Relaxed point defects in Hf5BN4 (I4/m)

Each is one defect in a periodic cell, named by the atoms that it adds and removes. Nearby atoms may have rearranged, and its site needn't be the most stable one. Unless it was free, the lattice is the bulk crystal's, which may come from another functional.

W in place of one Hf atom (B8Hf39N32W), relaxed in r2SCAN:
80
Lattice="-7.2628 7.2628 0 7.2628 0 9.1281 14.5256 14.5256 18.2561" pbc="T T T"
N -1.438 4.359 2.288
Hf -5.086 7.966 2.253
Hf 1.458 2.916 4.56
N 0.742 5.065 4.574
N -2.196 6.526 4.574
Hf 0.003 7.264 4.6
Hf -2.912 8.72 4.57
N -1.438 11.622 6.842
N 4.381 1.44 6.852
Hf 3.634 3.633 6.852
Hf 0.705 5.092 6.877
N 2.888 5.827 6.852
B 0.003 7.265 6.891
Hf 2.177 7.966 6.877
Hf -0.699 9.438 6.877
N 6.521 2.21 9.129
B 3.634 3.634 9.129
Hf 5.811 4.372 9.129
Hf 2.884 5.815 9.129
N 5.06 6.514 9.129
W 0.003 7.265 9.129
N 2.213 8.009 9.129
Hf 4.374 8.72 9.129
Hf 1.454 10.145 9.129
N 0.754 12.321 9.129
N 8.704 2.887 11.407
Hf 7.972 5.097 11.407
Hf 5.099 6.559 11.407
B 7.266 7.265 11.425
N 4.361 8.705 11.416
Hf 6.56 9.432 11.407
Hf 3.634 10.896 11.406
N 5.828 11.642 11.407
N 2.908 13.087 11.416
Hf 2.17 15.233 11.407
Hf 10.18 5.81 13.698
N 9.465 8.003 13.702
N 6.527 9.464 13.702
Hf 8.721 10.179 13.698
B 3.635 10.896 13.693
Hf 5.811 11.613 13.688
N 8.005 12.328 13.684
N 5.067 13.789 13.684
Hf 4.351 15.982 13.688
Hf 12.362 6.559 15.979
N 11.624 8.705 15.97
N 8.704 10.149 15.98
Hf 10.897 10.896 15.98
Hf 7.972 12.36 15.979
N 10.171 13.087 15.97
B 7.266 14.528 15.961
Hf 9.433 15.233 15.98
Hf 6.56 16.694 15.979
N 5.828 18.905 15.98
N 13.778 9.47 18.257
B 10.897 10.896 18.257
Hf 13.078 11.646 18.257
Hf 10.158 13.072 18.257
N 12.322 13.783 18.257
Hf 7.266 14.527 18.257
N 9.472 15.279 18.257
Hf 11.647 15.978 18.257
Hf 8.721 17.42 18.257
N 8.01 19.582 18.257
N 15.969 10.17 20.544
Hf 15.231 12.354 20.51
Hf 12.356 13.826 20.509
B 14.529 14.527 20.495
N 11.644 15.965 20.535
Hf 13.827 16.7 20.51
Hf 10.897 18.159 20.534
N 10.151 20.353 20.535
Hf 17.443 13.072 22.816
Hf 14.529 14.527 22.787
N 16.728 15.266 22.812
N 13.79 16.727 22.812
B 10.897 18.159 22.821
Hf 13.074 18.876 22.826
Hf 19.619 13.826 25.133
N 15.969 17.433 25.098

W in place of one B atom (B7Hf40N32W), relaxed in r2SCAN:
80
Lattice="-7.2628 7.2628 0 7.2628 0 9.1281 14.5256 14.5256 18.2561" pbc="T T T"
Hf -4.723 7.923 2.101
N -1.461 4.484 2.282
Hf 1.43 2.832 4.489
B 3.602 3.6 4.549
N 0.726 5.044 4.555
N -2.182 6.527 4.572
Hf 0.013 7.261 4.571
Hf -2.907 8.713 4.569
N 4.362 1.421 6.83
Hf 3.594 3.614 6.832
Hf 0.711 5.068 6.821
N 2.881 5.809 6.821
Hf 2.184 7.977 6.838
Hf -0.724 9.434 6.842
N -1.452 11.609 6.841
B 0.002 7.253 6.863
N 6.481 2.238 9.05
B 3.618 3.632 9.112
Hf 5.783 4.395 9.061
Hf 2.916 5.786 9.081
N 5.085 6.54 9.14
N 2.265 7.994 9.055
Hf 4.417 8.744 9.076
Hf 7.293 7.273 9.172
Hf 1.475 10.172 9.156
N 0.739 12.325 9.159
N 8.65 2.832 11.375
Hf 7.99 5.083 11.415
Hf 5.153 6.532 11.414
B 7.296 7.27 11.43
N 4.493 8.749 11.407
Hf 6.569 9.446 11.416
Hf 3.655 10.906 11.402
N 5.837 11.651 11.419
N 2.932 13.102 11.413
Hf 2.19 15.232 11.421
Hf 10.169 5.782 13.697
N 9.459 7.985 13.691
N 6.538 9.436 13.696
Hf 8.72 10.177 13.706
Hf 5.779 11.556 13.714
N 5.024 13.746 13.748
Hf 4.359 15.994 13.692
N 7.993 12.273 13.752
Hf 7.16 14.299 13.958
Hf 12.318 6.523 16.028
N 11.639 8.693 15.958
N 8.702 10.138 15.972
Hf 10.901 10.897 15.974
Hf 8.003 12.303 16.044
N 10.161 13.08 15.981
Hf 9.437 15.223 15.978
Hf 6.557 16.696 15.972
N 5.832 18.886 15.969
B 7.254 14.495 16.083
Hf 13.08 11.617 18.244
Hf 11.549 15.975 18.206
Hf 8.707 17.444 18.247
N 13.816 9.467 18.259
B 10.907 10.893 18.253
Hf 10.187 13.058 18.26
N 12.337 13.798 18.262
Hf 14.526 14.538 18.275
N 9.45 15.254 18.266
N 8.001 19.607 18.261
Hf 13.493 16.956 20.332
N 15.957 10.203 20.539
Hf 12.389 13.834 20.546
N 11.548 15.982 20.514
Hf 10.818 18.202 20.532
N 10.215 20.328 20.514
Hf 15.222 12.408 20.55
W 14.741 15.004 20.85
B 18.151 10.896 22.817
Hf 17.446 13.081 22.835
N 16.713 15.219 22.808
N 13.756 16.675 22.792
Hf 13.068 18.874 22.832
Hf 19.614 13.79 25.089
N 15.947 17.394 25.082

W in place of one N atom (B8Hf40N31W), relaxed in r2SCAN:
80
Lattice="-7.2628 7.2628 0 7.2628 0 9.1281 14.5256 14.5256 18.2561" pbc="T T T"
N -1.567 4.31 2.343
Hf -5.102 7.973 2.304
N -2.214 6.53 4.55
Hf -2.904 8.736 4.542
Hf 1.469 2.864 4.627
N 0.749 5.06 4.751
N 4.399 1.471 6.811
Hf 3.675 3.651 6.841
N 2.908 5.821 6.842
B 0.038 7.277 6.836
Hf 2.193 7.973 6.822
Hf -0.697 9.455 6.82
N -1.426 11.645 6.836
Hf 0.731 5.092 6.875
N 6.515 2.178 9.141
B 3.669 3.662 9.121
Hf 2.942 5.818 9.127
N 5.031 6.577 9.118
N 2.231 7.95 9.126
Hf 4.297 8.778 9.132
Hf 1.378 9.984 9.097
Hf 5.88 4.382 9.152
W 1.27 12.513 9.659
Hf 2.177 15.143 11.333
Hf 5.05 6.552 11.413
B 7.271 7.146 11.36
N 4.349 8.706 11.398
Hf 6.548 9.415 11.392
Hf 3.541 10.945 11.394
N 5.81 11.615 11.404
N 2.87 13.069 11.374
N 8.664 2.786 11.526
Hf 7.708 4.853 11.806
Hf 10.18 5.807 13.712
Hf 7.262 7.275 13.67
N 9.444 7.982 13.654
N 6.521 9.452 13.668
Hf 8.698 10.163 13.668
B 3.625 10.894 13.679
B 10.857 10.874 13.687
Hf 5.811 11.603 13.665
N 7.993 12.319 13.692
N 5.055 13.777 13.676
Hf 7.232 14.504 13.691
Hf 4.321 15.961 13.681
N 10.213 13.14 15.843
N 8.71 10.127 15.933
B 7.265 14.554 15.941
Hf 9.43 15.295 15.935
Hf 12.342 6.561 15.968
N 11.614 8.713 15.962
Hf 10.867 10.88 15.958
Hf 7.983 12.345 16.02
Hf 6.514 16.719 15.955
N 5.829 18.906 15.981
Hf 10.533 13.338 17.935
Hf 14.389 7.412 18.178
B 10.777 11.012 18.24
Hf 13.058 11.605 18.248
N 12.524 13.853 18.248
N 9.53 15.385 18.192
Hf 11.675 16.043 18.233
Hf 8.734 17.441 18.249
N 13.766 9.509 18.252
N 8.012 19.584 18.268
Hf 7.287 21.76 18.256
N 15.946 10.131 20.52
Hf 15.238 12.337 20.523
Hf 12.365 13.804 20.527
B 14.529 14.492 20.545
N 11.607 15.943 20.527
Hf 10.875 18.139 20.538
N 10.145 20.334 20.527
Hf 13.781 16.641 20.572
Hf 17.422 13.065 22.807
N 16.723 15.25 22.811
N 13.753 16.692 22.836
Hf 12.997 18.83 22.899
Hf 19.69 13.861 25.022
N 15.968 17.438 25.122
